Relaxed surfaces of SnO2 (Pbcn)

Miller indices refer to the conventional cell with roughly a = 4.7 Å, b = 5.7 Å, c = 15.8 Å. A slab's termination, or an adsorbate's site, needn't be the most stable one. Unless it was free, the lattice is the bulk crystal's, which may come from another functional.

A (110) slab (72 O and 36 Sn atoms), relaxed in r2SCAN+rVV10:
108
Lattice="7.4251 0 0 0 15.8761 0 0 0 26.2344" pbc="T T F"
O 7.016 10.278 7.171
O 3.304 13.536 7.171
O 4.284 10.947 7.903
O 0.571 12.867 7.903
Sn 6.143 11.808 7.992
Sn 2.431 12.006 7.992
O 4.545 0.416 8.183
O 0.833 7.522 8.183
O 1.983 10.153 8.622
O 5.695 13.661 8.622
Sn 0.074 9.201 8.825
Sn 3.786 14.614 8.825
O 5.569 8.361 9.009
O 1.857 15.454 9.009
Sn 3.801 9.353 9.101
Sn 0.088 14.461 9.101
O 5.923 3.018 9.284
O 2.211 4.92 9.284
O 6.991 0.44 9.666
O 3.278 7.498 9.666
O 6.637 10.974 9.752
O 2.924 12.84 9.752
Sn 5.051 1.351 9.861
Sn 1.339 6.587 9.861
Sn 1.359 1.272 10.116
O 3.137 2.184 10.111
O 6.85 5.754 10.111
Sn 5.071 6.666 10.116
O 0.653 8.435 10.688
O 4.365 15.379 10.688
O 3.939 10.191 10.901
O 0.227 13.623 10.901
O 0.847 3.037 10.967
Sn 6.411 3.888 10.991
Sn 2.698 4.05 10.991
O 4.56 4.901 10.967
O 1.293 11.036 11.637
Sn 6.801 11.863 11.583
Sn 3.088 11.951 11.583
O 5.005 12.778 11.637
O 5.625 2.122 11.778
O 1.913 5.816 11.778
O 1.54 0.358 11.879
O 5.252 7.58 11.879
O 6.351 10.106 12.47
O 2.638 13.708 12.47
Sn 0.811 9.253 12.579
Sn 4.524 14.561 12.579
Sn 4.481 9.322 12.71
Sn 0.768 14.492 12.71
O 2.978 3.136 12.847
O 6.691 4.802 12.847
O 2.671 8.41 12.794
O 6.384 15.404 12.794
O 3.975 0.472 13.44
O 0.262 7.466 13.44
O 3.668 11.074 13.387
O 7.38 12.74 13.387
Sn 2.166 1.384 13.525
Sn 5.878 6.554 13.525
Sn 5.835 1.315 13.655
Sn 2.122 6.623 13.655
O 0.295 2.168 13.764
O 4.008 5.77 13.764
O 5.106 8.296 14.355
O 1.394 15.519 14.355
O 1.021 10.06 14.456
O 4.734 13.754 14.456
O 5.353 3.098 14.597
O 1.641 4.84 14.597
Sn 7.27 3.925 14.652
Sn 3.558 4.013 14.652
Sn 0.235 11.826 15.243
Sn 3.948 11.988 15.243
O 2.707 2.253 15.333
O 6.419 5.685 15.333
O 5.799 10.975 15.268
O 2.086 12.839 15.268
O 5.994 0.497 15.547
O 2.281 7.441 15.547
Sn 5.287 9.21 16.118
O 3.509 10.122 16.123
O 7.222 13.692 16.123
Sn 1.575 14.604 16.118
Sn 1.595 9.289 16.373
Sn 5.307 14.525 16.373
O 0.009 3.036 16.483
O 3.722 4.902 16.483
O 7.081 8.378 16.569
O 3.368 15.436 16.569
O 0.723 10.957 16.951
O 4.435 12.858 16.951
Sn 2.845 1.415 17.133
Sn 6.558 6.523 17.133
O 1.077 0.423 17.225
O 4.789 7.515 17.225
Sn 6.572 1.263 17.41
Sn 2.86 6.675 17.41
O 4.664 2.215 17.612
O 0.951 5.723 17.612
O 2.101 8.354 18.051
O 5.814 15.46 18.051
Sn 0.503 3.87 18.243
Sn 4.215 4.068 18.243
O 2.363 3.009 18.331
O 6.075 4.929 18.331
O 7.055 2.34 19.063
O 3.343 5.598 19.063

A (100) slab (72 O and 36 Sn atoms), relaxed in r2SCAN+rVV10:
108
Lattice="5.7456 0 0 0 15.8761 0 0 0 28.1827" pbc="T T F"
O 1.403 2.815 7
O 4.342 10.753 7
O 5.201 0.399 7.101
O 0.545 8.337 7.101
O 2.297 5.71 7.179
O 3.449 13.648 7.179
Sn 0.801 1.365 8.194
Sn 2.423 4.013 8.22
Sn 0.941 6.736 8.179
Sn 4.945 9.303 8.194
Sn 3.322 11.951 8.22
Sn 4.804 14.674 8.179
O 4.931 7.425 9.107
O 0.815 15.363 9.107
O 0.88 4.884 9.223
O 4.866 12.822 9.223
O 2.407 2.2 9.284
O 3.339 10.138 9.284
O 5.252 2.212 9.538
O 3.841 4.795 9.486
O 0.494 10.15 9.538
O 1.904 12.733 9.486
O 2.133 7.518 9.603
O 3.612 15.456 9.603
Sn 3.713 6.597 10.526
Sn 2.033 14.535 10.526
Sn 3.696 1.364 10.615
Sn 5.471 3.977 10.579
Sn 2.049 9.302 10.615
Sn 0.274 11.915 10.579
O 2.138 0.446 11.573
O 5.264 5.757 11.578
O 3.608 8.384 11.573
O 0.481 13.695 11.578
O 3.971 3.097 11.691
O 1.775 11.035 11.691
O 1.082 3.104 11.835
O 4.664 11.042 11.835
O 5.025 0.478 11.92
O 2.397 5.747 11.882
O 0.72 8.416 11.92
O 3.349 13.685 11.882
Sn 0.857 1.345 12.906
Sn 2.639 3.99 12.923
Sn 0.848 6.622 12.92
Sn 4.888 9.283 12.906
Sn 3.106 11.928 12.923
Sn 4.897 14.56 12.92
O 2.425 2.207 13.924
O 5.031 7.491 13.922
O 3.32 10.145 13.924
O 0.715 15.429 13.922
O 1.078 4.869 13.987
O 4.668 12.807 13.987
O 3.95 4.869 14.195
O 1.795 12.807 14.195
O 5.298 2.207 14.258
O 2.158 7.491 14.261
O 0.447 10.145 14.258
O 3.587 15.429 14.261
Sn 3.73 1.345 15.276
Sn 5.512 3.99 15.26
Sn 3.721 6.622 15.262
Sn 2.016 9.283 15.276
Sn 0.233 11.928 15.26
Sn 2.024 14.56 15.262
O 2.153 0.478 16.263
O 3.954 3.104 16.348
O 5.27 5.747 16.301
O 3.593 8.416 16.263
O 1.791 11.042 16.348
O 0.476 13.685 16.301
O 1.098 3.097 16.492
O 4.648 11.035 16.492
O 5.01 0.446 16.61
O 2.391 5.757 16.605
O 0.735 8.384 16.61
O 3.354 13.695 16.605
Sn 0.823 1.364 17.568
Sn 2.598 3.977 17.603
Sn 4.922 9.302 17.568
Sn 3.147 11.915 17.603
Sn 0.84 6.597 17.657
Sn 4.905 14.535 17.657
O 2.379 2.212 18.645
O 5.006 7.518 18.58
O 3.366 10.15 18.645
O 0.739 15.456 18.58
O 0.969 4.795 18.696
O 4.777 12.733 18.696
O 5.279 2.2 18.898
O 0.466 10.138 18.898
O 3.752 4.884 18.96
O 1.993 12.822 18.96
O 2.058 7.425 19.076
O 3.688 15.363 19.076
Sn 3.674 1.365 19.989
Sn 5.296 4.013 19.962
Sn 3.814 6.736 20.004
Sn 2.072 9.303 19.989
Sn 0.45 11.951 19.962
Sn 1.932 14.674 20.004
O 5.17 5.71 21.003
O 0.576 13.648 21.003
O 2.328 0.399 21.082
O 3.418 8.337 21.082
O 4.276 2.815 21.182
O 1.47 10.753 21.182

A (111) slab (72 O and 36 Sn atoms), relaxed in r2SCAN+rVV10:
108
Lattice="7.4251 0 0 2.9792 16.2879 0 0 0 24.9526" pbc="T T F"
O 6.95 9.65 7.191
O 10.058 15.876 7.402
O 8.226 6.745 7.574
O 5.747 2.066 7.695
O 4.246 10.182 8.029
O 3.239 12.883 7.961
Sn 5.186 0.226 8.069
O 2.199 3.969 8.092
Sn 1.23 0.331 8.192
O 3.076 1.09 8.194
O 7.324 14.773 8.152
Sn 6.119 10.984 8.347
Sn 2.384 11.173 8.361
O 7.96 11.961 8.487
O 5.537 7.406 8.552
Sn 7.473 8.256 8.558
O 1.954 9.219 8.557
Sn 3.779 8.372 8.868
O 6.808 4.629 9.012
Sn 1.329 5.483 9.012
O 3.25 6.432 9.019
Sn 5.04 5.536 9.273
O 0.795 1.868 9.389
O 5.638 12.645 9.372
Sn 6.362 2.668 9.52
Sn 2.691 2.747 9.573
O 4.572 15.288 9.621
O 4.531 3.622 9.731
Sn 7.48 13.542 9.746
Sn 3.747 13.428 9.838
O 6.593 9.762 9.866
O 5.654 0.754 9.984
O 8.052 7.105 10.215
O 2.935 11.539 10.266
O 9.34 14.245 10.291
O 1.909 4.32 10.71
O 3.922 8.788 10.808
O 6.976 14.988 11.128
O 2.963 1.409 11.17
O 5.259 6.024 11.191
O 6.679 3.13 11.518
O 7.602 12.229 11.463
Sn 5.161 15.805 11.56
Sn 8.817 15.792 11.564
O 8.715 9.464 11.716
O 4.378 13.906 11.748
Sn 6.821 10.34 11.811
O 0.306 0.276 11.887
Sn 3.085 10.349 11.896
O 4.993 11.169 12.104
Sn 8.221 7.514 12.235
O 2.672 6.646 12.259
O 6.353 8.409 12.324
Sn 4.495 7.555 12.361
O 4.006 3.813 12.629
Sn 5.864 4.667 12.592
Sn 2.137 4.708 12.718
O 7.687 5.576 12.694
O 5.366 1.053 12.848
Sn 3.537 1.882 13.142
Sn 7.274 1.873 13.056
O 2.628 11.946 13.066
O 1.643 2.758 13.236
O 8.96 14.604 13.204
O 3.68 9.092 13.434
Sn 4.521 12.718 13.389
Sn 8.177 12.705 13.393
O 5.736 16.281 13.49
O 5.1 6.198 13.762
O 7.395 10.813 13.783
O 6.362 13.522 13.824
O 6.437 3.434 14.145
O 8.449 7.902 14.242
O 7.423 0.683 14.686
O 2.307 5.117 14.738
O 3.998 14.265 14.662
O 4.705 11.468 14.968
O 3.765 2.46 15.086
Sn 9.59 15.082 15.115
O 5.828 8.6 15.222
Sn 5.858 14.968 15.207
O 8.766 13.222 15.332
Sn 7.668 9.475 15.379
Sn 3.996 9.554 15.433
O 2.139 10.354 15.563
O 7.7 15.865 15.58
Sn 5.319 6.686 15.679
O 7.109 5.79 15.934
Sn 1.605 6.739 15.941
O 3.55 7.593 15.941
Sn 6.58 3.85 16.085
O 0.979 3.003 16.396
Sn 2.886 3.966 16.395
O 4.822 4.816 16.4
O 2.399 0.261 16.466
Sn 0.55 1.049 16.592
Sn 4.24 1.238 16.605
O 7.283 11.132 16.759
Sn 9.129 11.891 16.761
O 6.013 13.737 16.8
O 6.113 2.04 16.923
O 8.16 8.253 16.861
Sn 5.172 11.996 16.884
O 10.099 15.627 16.991
O 4.611 10.156 17.258
O 2.133 5.477 17.378
O 3.28 12.634 17.55
O 3.408 2.572 17.762

A (112) slab (96 O and 48 Sn atoms), relaxed in r2SCAN+rVV10:
144
Lattice="7.4251 0 0 -1.4668 17.4652 0 0 0 27.4451" pbc="T T F"
O 5.78 11.206 7.013
O 6.722 1.465 7.334
O 5.219 4.287 7.355
O 4.031 7.171 7.524
O 2.984 10.057 7.464
Sn 3.882 11.746 7.8
O 4.405 13.645 7.785
Sn -0.075 11.82 7.929
O 1.776 12.551 8.087
O 3.831 16.575 8.188
O 3.852 1.815 8.407
Sn 5.77 2.778 8.481
O 2.579 4.655 8.502
O 1.239 7.575 8.48
O 1.147 15.49 8.455
Sn 4.466 5.588 8.636
Sn 5.556 17.446 8.62
O 1.593 0.654 8.655
Sn 3.157 8.477 8.706
Sn 2.057 17.205 8.724
Sn 2.061 2.646 8.848
O 0.288 3.652 8.767
O 6.421 6.422 8.904
Sn 0.861 5.592 8.98
Sn -0.597 8.367 9.074
O 0.274 10.205 9.056
O -0.497 13.218 9.267
O 5.061 9.201 9.382
O 4.403 11.917 9.749
Sn 1.389 13.962 9.693
Sn 5.027 13.956 9.67
O 5.962 15.81 9.788
O 6.369 1.348 9.972
O 5.039 4.089 10.005
O 3.565 6.893 10.119
O 2.677 9.637 10.409
O 3.226 14.573 10.382
O 2.236 17.396 10.729
O 2.238 2.738 10.837
O 0.955 5.627 10.97
O -0.002 8.468 10.985
Sn 4.516 10.361 11.033
Sn 0.865 10.37 11.073
O 1.561 12.312 11.064
O 0.905 15.058 11.427
O 6.402 11.04 11.586
O 5.665 13.948 11.686
O 1.004 0.365 11.803
Sn -0.919 15.818 11.832
O 5.716 6.132 11.931
Sn 6.548 1.239 11.971
O 7.083 3.244 11.991
Sn 5.213 4.116 12.034
Sn 2.787 15.805 11.977
Sn 2.872 1.203 12.097
Sn 3.791 6.98 12.13
O 4.621 16.681 12.113
O 4.702 2.126 12.2
Sn 1.501 4.088 12.246
O 3.352 4.974 12.314
Sn 0.095 6.946 12.326
O 4.67 8.829 12.364
O 4.007 11.671 12.537
O 1.994 7.699 12.768
O 1.452 10.463 13.01
Sn 5.847 12.393 13.046
Sn 2.173 12.41 13.058
O 3.018 14.267 13.264
O 1.989 17.137 13.329
O 2.106 2.557 13.432
O 0.648 5.409 13.574
O 0.296 13.053 13.597
O -0.342 8.227 13.848
O -0.694 15.871 13.871
O 6.74 1.257 14.013
O 5.39 4.142 14.116
O 4.362 7.013 14.181
Sn 1.533 8.886 14.399
Sn 5.206 8.87 14.387
O 5.927 10.817 14.435
O 5.385 13.581 14.677
O 3.373 9.609 14.908
O 2.71 12.45 15.081
Sn -0.141 14.333 15.119
O 4.028 16.305 15.131
O 4.145 1.689 15.245
Sn 5.879 17.192 15.199
Sn 5.974 2.611 15.348
O 2.758 4.598 15.332
Sn 3.588 14.3 15.315
Sn 2.167 17.164 15.411
O 1.764 0.571 15.454
Sn 2.299 2.575 15.474
Sn 4.592 5.475 15.468
O 1.664 15.148 15.514
O 0.418 3.45 15.642
Sn 0.874 5.462 15.613
O 1.714 7.332 15.759
O 0.978 10.24 15.859
O 6.475 6.222 16.018
O 5.819 8.967 16.381
Sn -0.91 10.91 16.372
Sn 2.863 10.918 16.412
O -0.044 12.811 16.46
O -1.001 15.652 16.475
O 6.609 1.076 16.608
O 5.144 3.884 16.716
O 4.703 11.643 17.036
O 4.154 6.707 17.063
O 3.814 14.387 17.327
O 2.341 17.19 17.44
O 2.477 2.467 17.473
O 1.418 5.47 17.657
O 2.977 9.363 17.696
Sn 2.352 7.324 17.775
Sn 5.991 7.317 17.752
O 2.319 12.079 18.063
O 0.451 8.062 18.178
O -0.319 11.074 18.389
Sn 0.551 12.912 18.371
O 0.958 14.858 18.541
Sn -0.906 15.688 18.466
Sn 6.785 1.168 18.597
O 1.133 0.162 18.678
Sn 5.322 4.074 18.721
Sn 4.223 12.803 18.74
O -0.172 3.16 18.79
Sn 1.823 3.833 18.825
Sn 2.913 15.692 18.809
O 4.801 16.625 18.943
Sn 3.076 1.037 18.964
O 4.994 2 19.038
O 6.232 5.789 18.99
O 6.14 13.705 18.965
O 3.549 4.704 19.257
O 5.603 8.728 19.358
Sn 0.03 9.46 19.517
Sn 3.498 9.533 19.645
O 2.975 7.634 19.661
O 3.349 14.109 19.921
O 4.396 11.222 19.981
O 2.125 2.35 20.112
O 2.161 16.993 20.09
O 1.6 10.074 20.432
